Relaxed surfaces of Y2C3N6 (C2/m)

Miller indices refer to the conventional cell with roughly a = 14.1 Å, b = 3.7 Å, c = 5.2 Å, beta = 95.5°. A slab's termination, or an adsorbate's site, needn't be the most stable one. Unless it was free, the lattice is the bulk crystal's, which may come from another functional.

A (100) slab (6 C, 12 N and 4 Y atoms), relaxed in r2SCAN:
22
Lattice="3.7765 0 0 0 5.22 0 0 0 27.8063" pbc="T T F"
N 0 3.086 7.738
C 0 4.312 7.811
N 0 0.315 7.876
Y 1.888 1.757 8.448
N 1.888 3.27 10.226
C 1.888 4.485 10.335
N 1.888 0.485 10.461
Y 1.888 2.014 12.256
N 0 3.497 12.595
C 0 4.688 12.792
N 0 0.683 13.04
N 1.888 2.253 14.766
C 1.888 3.469 15.014
N 1.888 4.659 15.211
Y 0 0.923 15.55
N 0 2.452 17.345
C 0 3.672 17.471
N 0 4.887 17.58
Y 0 1.18 19.358
N 1.888 2.622 19.93
C 1.888 3.845 19.995
N 1.888 5.071 20.069

A (31-1) slab (12 C, 24 N and 8 Y atoms), relaxed in r2SCAN:
44
Lattice="6.4429 0 0 2.5059 8.228 0 0 0 24.6182" pbc="T T F"
N 2.484 4.659 7.766
N 8.053 7.601 7.887
C 3.514 5.275 8.031
Y 6.877 5.718 8.14
N 4.48 2.496 8.205
N 4.539 5.874 8.344
C 2.579 8.207 8.278
C 5.488 2.982 8.608
N 1.086 0.543 8.724
Y 2.286 2.499 8.899
N 6.549 3.528 9.033
N 6.67 6.26 10.368
Y 4.472 7.311 10.446
N 3.205 1.033 10.564
N 2.313 3.982 10.768
C 7.666 6.868 10.795
C 4.205 1.541 11.047
C 3.298 4.524 11.214
N 8.641 7.418 11.232
Y 6.448 3.992 11.437
N 5.204 2.048 11.532
N 4.294 5.113 11.651
N 4.457 7.737 12.967
N 1.041 2.574 13.086
Y 6.24 0.631 13.181
C 2.947 0.098 13.404
N 6.553 5.432 13.386
C 2.04 3.082 13.571
N 3.932 0.641 13.85
C 7.528 5.982 13.823
N 3.04 3.589 14.054
Y 4.279 5.54 14.172
N 2.081 6.591 14.25
N 6.139 1.094 15.585
Y 3.959 2.123 15.719
N 5.159 4.08 15.894
C 0.757 1.64 16.01
C 6.172 4.643 16.34
N 4.212 6.977 16.274
N 1.765 2.126 16.413
Y 8.316 7.132 16.478
C 5.237 7.575 16.587
N 7.141 5.25 16.731
N 6.266 8.191 16.853

A (110) slab (9 C, 18 N and 6 Y atoms), relaxed in r2SCAN:
33
Lattice="5.22 0 0 -0.761 7.3551 0 0 0 25.1031" pbc="T T F"
N 4.314 1.754 7.762
C 0.24 2.103 7.766
N 1.432 2.477 7.803
N 3.238 6.205 8.608
C 4.445 6.376 8.623
N 0.44 6.538 8.636
Y 1.68 4.535 8.672
Y 2.737 0.981 9.148
N 3.013 3.339 10.151
C 4.218 3.604 10.232
N 0.181 3.833 10.312
N 4.226 0.685 11.13
C 0.191 0.906 11.235
N 1.4 1.167 11.349
Y 1.682 3.537 12.206
N 3.249 5.253 12.486
C 4.459 5.416 12.552
N 0.449 5.579 12.617
Y 2.016 7.295 12.897
N 3.059 2.31 13.754
C 4.268 2.571 13.868
N 0.233 2.792 13.973
N 3.517 6.999 14.792
C -0.521 7.228 14.871
N 1.446 0.138 14.952
Y 1.722 2.496 15.956
Y 2.018 6.297 16.431
N 3.258 4.294 16.467
C 4.473 4.456 16.48
N 0.46 4.627 16.495
N 3.027 1 17.3
C 4.219 1.374 17.337
N 0.145 1.723 17.341

A (111) slab (12 C, 24 N and 8 Y atoms), relaxed in r2SCAN:
44
Lattice="6.4429 0 0 0.4902 7.3781 0 0 0 26.9768" pbc="T T F"
N 2.272 1.355 7.663
C 3.298 1.256 8.27
N 1.576 6.05 8.346
Y 0.193 0.749 8.424
N 4.369 1.202 8.937
C 2.611 5.838 8.924
N 6.622 2.966 9.179
N 3.683 5.639 9.54
C 1.203 3.08 9.843
Y 4.512 3.514 10.024
N 2.219 3.097 10.517
N 0.083 0.242 10.676
Y 4.719 7.116 11.063
C 1.077 0.243 11.363
N 5.684 4.962 11.407
N 4.454 2.101 11.953
N 2.091 0.292 12.064
C 6.685 4.927 12.104
C 5.441 2.154 12.708
N 1.251 4.891 12.793
Y 2.266 2.707 12.867
N 6.406 2.175 13.431
N 4.851 6.845 13.546
Y 2.548 6.313 14.11
N 3.563 4.129 14.183
C 5.815 6.866 14.269
N 2.233 1.35 14.913
C 4.571 4.093 14.873
N 6.803 6.919 15.024
C 3.246 1.399 15.614
N 5.573 4.058 15.57
Y 6.537 1.904 15.914
N 4.241 1.4 16.301
N 2.595 5.923 16.46
Y 6.744 5.507 16.953
C 3.611 5.94 17.134
N 1.131 3.381 17.437
N 4.635 6.054 17.798
N 6.398 0.44 18.04
C 2.203 3.182 18.053
Y 4.131 0.893 18.552
N 3.238 2.971 18.631
C 1.026 0.386 18.706
N 2.052 0.287 19.314

A (312) slab (18 C, 36 N and 12 Y atoms), relaxed in r2SCAN:
66
Lattice="9.1214 0 0 -4.2551 8.1357 0 0 0 29.6663" pbc="T T F"
C 7.217 0.557 9.217
N 2.181 7.712 9.169
N 1.548 4.065 9.272
N 7.989 1.478 9.357
Y 3.14 5.609 9.458
N 4.562 3.796 9.568
C 1.625 3.223 10.124
C 4.699 3.005 10.447
N 5.004 6.603 10.629
N 1.719 2.358 11.025
Y 0.16 0.707 11.071
N -0.675 6.494 11.199
Y 1.01 7.989 11.206
N 4.859 2.197 11.412
C 5.237 5.883 11.603
N 2.253 5.997 11.558
C -0.685 5.556 11.954
N 7.296 0.772 12.423
C 2.338 5.228 12.483
N 5.395 5.157 12.569
N -0.687 4.592 12.755
Y 6.629 3.141 12.857
N 1.326 0.444 13.036
Y 2.949 2.156 13.009
C 7.379 0.043 13.439
N 4.323 0.21 13.405
N 2.459 4.469 13.448
C -2.916 7.784 13.956
C 0.069 7.533 14.293
N 4.83 3.056 14.431
N 3.153 7.446 14.396
N -1.259 2.792 14.784
Y 0.501 4.372 14.845
Y 4.448 5.41 14.821
N -2.913 6.991 14.882
N 0.12 6.727 15.235
N 1.796 2.336 15.271
C 4.88 2.249 15.374
C 7.866 1.998 15.71
C 1.826 1.604 16.227
N 2.491 5.314 16.219
N 4.882 1.436 16.261
N 7.879 1.203 16.63
Y 2.001 7.626 16.658
Y -1.68 6.642 16.809
N 5.636 5.191 16.911
N -0.445 4.625 17.098
N 1.909 0.875 17.243
C 2.612 4.555 17.183
C 5.634 4.227 17.712
N 2.697 3.786 18.109
C -0.287 3.899 18.063
N 0.091 7.586 18.254
Y 3.939 1.794 18.461
N 5.625 3.289 18.467
Y -0.077 0.94 18.595
N 3.231 7.425 18.642
N -0.055 3.179 19.037
C 0.25 6.778 19.219
C 3.324 6.56 19.542
N 0.387 5.986 20.098
Y 1.81 4.174 20.209
N 1.216 0.169 20.309
C 1.987 1.09 20.449
N 3.401 5.717 20.394
N 2.769 2.07 20.497

A (40-1) slab (12 C, 24 N and 8 Y atoms), relaxed in r2SCAN:
44
Lattice="3.7765 0 0 1.8882 12.009 0 0 0 28.1089" pbc="T T F"
N 1.888 6.902 8.104
C 1.888 5.703 8.229
N 1.888 4.46 8.41
N 3.776 1.066 8.988
Y 3.776 3.335 9.303
C 1.888 11.934 9.369
Y 1.888 8.517 9.705
N 1.888 10.768 9.832
N 3.776 7.375 10.357
C 3.776 6.223 10.734
N 1.888 2.766 10.799
N 3.776 5.052 11.12
C 1.888 1.611 11.24
N 1.888 0.498 11.717
N 1.888 8.898 12.048
Y 1.888 11.186 12.357
Y 1.888 4.407 12.615
C 1.888 7.8 12.579
N 1.888 6.693 13.095
N 3.776 3.055 13.252
C 3.776 1.958 13.768
N 3.776 10.573 13.85
N 3.776 0.823 14.259
C 3.776 9.439 14.341
N 3.776 8.341 14.857
N 1.888 4.704 15.014
C 1.888 3.597 15.53
Y 1.888 6.989 15.494
Y 1.888 0.21 15.752
N 1.888 2.498 16.06
N 1.888 10.898 16.392
C 1.888 9.785 16.868
N 3.776 6.344 16.989
N 1.888 8.631 17.31
C 3.776 5.173 17.375
N 3.776 4.021 17.751
N 1.888 0.628 18.277
Y 1.888 2.879 18.404
C 3.776 11.471 18.74
Y 3.776 8.061 18.806
N 3.776 10.331 19.121
N 1.888 6.936 19.699
C 1.888 5.693 19.88
N 1.888 4.494 20.005

A (201) slab (9 C, 18 N and 6 Y atoms), relaxed in r2SCAN:
33
Lattice="3.7765 0 0 1.8882 9.29 0 0 0 29.8664" pbc="T T F"
N 1.888 6.368 9.132
C 1.888 5.121 9.239
N 1.888 3.927 9.435
N 1.888 0.156 9.946
Y 3.776 7.251 10.181
C 1.888 0.849 10.921
Y 1.888 3.804 11.665
N 1.888 7.725 11.701
N 1.888 1.571 11.949
N 3.776 5.223 11.954
C 1.888 8.369 12.715
C 3.776 5.824 13.062
N 1.888 8.985 13.8
N 1.888 3.435 13.952
N 3.776 6.433 14.098
Y 1.888 1.108 14.281
C 1.888 4.153 14.933
Y 1.888 7.198 15.585
N 3.776 1.873 15.768
N 1.888 4.871 15.914
N 3.776 8.611 16.066
C 3.776 2.482 16.804
C 3.776 9.227 17.151
N 3.776 3.082 17.912
N 1.888 6.735 17.918
N 1.888 0.581 18.165
Y 1.888 4.502 18.202
C 1.888 7.457 18.946
Y 3.776 1.055 19.686
N 1.888 8.15 19.921
N 1.888 4.379 20.432
C 1.888 3.185 20.628
N 1.888 1.938 20.734
